Relaxed surfaces of C5Ti6Ir2 (R-3m)

Miller indices refer to the conventional cell with roughly a = 3.0 Å, c = 56.2 Å. A slab's termination, or an adsorbate's site, needn't be the most stable one. Unless it was free, the lattice is the bulk crystal's, which may come from another functional.

A (0001) slab (5 C, 2 Ir and 6 Ti atoms), relaxed in r2SCAN:
13
Lattice="3.0104 0 0 -1.5052 2.6071 0 0 0 31.2176" pbc="T T F"
Ir 0 0 7.447
Ti 1.505 0.869 9.367
C 0 1.738 10.549
Ti 0 0 11.87
C 1.505 0.869 13.086
Ti 0 1.738 14.362
C 0 0 15.609
Ti 1.505 0.869 16.856
C 0 1.738 18.131
Ti 0 0 19.348
C 1.505 0.869 20.669
Ti 0 1.738 21.851
Ir 0 0 23.77

A (0001) slab with F added as an adsorbate (20 C, 1 F, 8 Ir and 24 Ti atoms), relaxed in r2SCAN with the first 28 atoms held:
53
Lattice="6.0207 0 0 -3.0104 5.2141 0 0 0 31.2176" pbc="T T F"
Ir 0 0 6.197
Ir 3.01 0 6.197
Ir -1.505 2.607 6.197
Ir 1.505 2.607 6.197
Ti 1.505 0.869 8.117
Ti 4.516 0.869 8.117
Ti 0 3.476 8.117
Ti 3.01 3.476 8.117
C 0 1.738 9.299
C 3.01 1.738 9.299
C -1.505 4.345 9.299
C 1.505 4.345 9.299
Ti 0 0 10.62
Ti 3.01 0 10.62
Ti -1.505 2.607 10.62
Ti 1.505 2.607 10.62
C 1.505 0.869 11.836
C 4.516 0.869 11.836
C 0 3.476 11.836
C 3.01 3.476 11.836
Ti 0 1.738 13.112
Ti 3.01 1.738 13.112
Ti -1.505 4.345 13.112
Ti 1.505 4.345 13.112
C 0 0 14.359
C 3.01 0 14.359
C -1.505 2.607 14.359
C 1.505 2.607 14.359
Ti 1.506 0.87 15.61
Ti 4.515 0.87 15.61
Ti 0 3.476 15.608
Ti 3.01 3.475 15.61
C 0 1.736 16.88
C 3.01 1.738 16.877
C -1.507 4.346 16.88
C 1.507 4.346 16.88
Ti 0 0 18.103
Ti -1.503 2.609 18.11
Ti 1.503 2.609 18.11
Ti 0 5.211 18.11
C 1.509 0.871 19.414
C 4.512 0.871 19.414
C 0 3.476 19.411
C 3.01 3.472 19.414
Ti 0 1.722 20.623
Ti 3.01 1.738 20.595
Ti -1.519 4.353 20.623
Ti 1.519 4.353 20.623
Ir 3.01 0.018 22.536
Ir 1.521 2.598 22.536
Ir 4.5 2.598 22.536
Ir 0 0 22.559
F 0 0 24.54

A (0001) slab with F added as an adsorbate (20 C, 1 F, 8 Ir and 24 Ti atoms), relaxed in r2SCAN with the first 28 atoms held:
53
Lattice="6.0207 0 0 -3.0104 5.2141 0 0 0 31.2176" pbc="T T F"
Ir 0 0 6.197
Ir 3.01 0 6.197
Ir -1.505 2.607 6.197
Ir 1.505 2.607 6.197
Ti 1.505 0.869 8.117
Ti 4.516 0.869 8.117
Ti 0 3.476 8.117
Ti 3.01 3.476 8.117
C 0 1.738 9.299
C 3.01 1.738 9.299
C -1.505 4.345 9.299
C 1.505 4.345 9.299
Ti 0 0 10.62
Ti 3.01 0 10.62
Ti -1.505 2.607 10.62
Ti 1.505 2.607 10.62
C 1.505 0.869 11.836
C 4.516 0.869 11.836
C 0 3.476 11.836
C 3.01 3.476 11.836
Ti 0 1.738 13.112
Ti 3.01 1.738 13.112
Ti -1.505 4.345 13.112
Ti 1.505 4.345 13.112
C 0 0 14.359
C 3.01 0 14.359
C -1.505 2.607 14.359
C 1.505 2.607 14.359
Ti 1.505 0.869 15.599
Ti 4.516 0.869 15.6
Ti 0 3.476 15.6
Ti 3.01 3.476 15.6
C 0.002 1.737 16.879
C 3.008 1.737 16.879
C -1.505 4.348 16.879
C 1.505 4.345 16.879
Ti 0.006 0.003 18.074
Ti 3.005 0.003 18.074
Ti -1.505 2.607 18.076
Ti 1.505 2.601 18.074
C 4.516 0.885 19.417
C -0.014 3.468 19.417
C 3.024 3.468 19.417
C 1.505 0.869 19.47
Ti 1.505 4.345 20.466
Ti -0.02 1.749 20.582
Ti 3.03 1.749 20.582
Ti -1.505 4.322 20.582
Ir -1.505 2.607 22.535
Ir 1.505 2.86 22.605
Ir 0.219 5.088 22.605
Ir 2.792 5.088 22.605
F 1.505 0.869 23.505
